Relaxed crystal structures

As2O2S (P21212), relaxed in r2SCAN+rVV10:
{"group": "P2_12_12", "cell": {"a": 9.974, "b": 4.299, "c": 4.36}, "sites": [["As", "4c", 0.1486, 0.2151, 0.1227], ["O", "4c", 0.2545, 0.883, 0.1868], ["S", "2a", 0, 0, 0.7806]]}

Cs2As2P (Fmmm), relaxed in r2SCAN+rVV10:
{"group": "Fmmm", "cell": {"a": 9.432, "b": 15.484, "c": 10.335}, "sites": [["Cs", "8f", 0.25, 0.25, 0.25], ["Cs", "8i", 0, 0, 0.2753], ["P", "8h", 0, 0.1498, 0], ["As", "16o", 0.2091, 0.0771, 0]]}

Cs2As2N (Fmmm), relaxed in PBE:
{"group": "Fmmm", "cell": {"a": 9.158, "b": 15.527, "c": 10.248}, "sites": [["Cs", "8f", 0.25, 0.25, 0.25], ["Cs", "8i", 0, 0, 0.2783], ["N", "8h", 0, 0.1322, 0], ["As", "16o", 0.1836, 0.0797, 0]]}

K2As2P (C2/m), relaxed in PBE:
{"group": "C2/m", "cell": {"a": 10.536, "b": 9.894, "c": 6.269, "beta": 100.34}, "sites": [["K", "4f", 0.25, 0.25, 0.5], ["K", "4i", 0.3022, 0, 0.0247], ["P", "4i", 0.0516, 0, 0.3579], ["As", "8j", 0.0448, 0.195, 0.8344]]}

K2SbAs2 (C2/m), relaxed in PBE:
{"group": "C2/m", "cell": {"a": 10.473, "b": 10.222, "c": 6.952, "beta": 94.91}, "sites": [["K", "4f", 0.25, 0.25, 0.5], ["K", "4i", 0.3012, 0, -0.0228], ["Sb", "4i", 0.0604, 0, 0.3196], ["As", "8j", 0.0493, 0.2129, 0.8464]]}

Cs2SbAs2 (C2/m), relaxed in r2SCAN+rVV10:
{"group": "C2/m", "cell": {"a": 11.183, "b": 10.566, "c": 6.96, "beta": 95.43}, "sites": [["Cs", "4f", 0.25, 0.25, 0.5], ["Cs", "4i", 0.3139, 0, -0.0268], ["Sb", "4i", 0.049, 0, 0.3137], ["As", "8j", 0.0503, 0.2055, 0.8533]]}

K2GeAs2 (P-4m2), relaxed in r2SCAN+rVV10:
{"group": "P-4m2", "cell": {"a": 4.211, "c": 7.665}, "sites": [["Ge", "1a", 0, 0, 0], ["As", "2g", 0, 0.5, 0.1886], ["K", "2g", 0, 0.5, 0.6569]]}

Rb2GeAs2 (Ibam), relaxed in PBE:
{"group": "Ibam", "cell": {"a": 7.412, "b": 14.064, "c": 6.7}, "sites": [["Rb", "8j", 0.1669, 0.3572, 0], ["Ge", "4a", 0, 0, 0.25], ["As", "8j", 0.1633, 0.0997, 0]]}
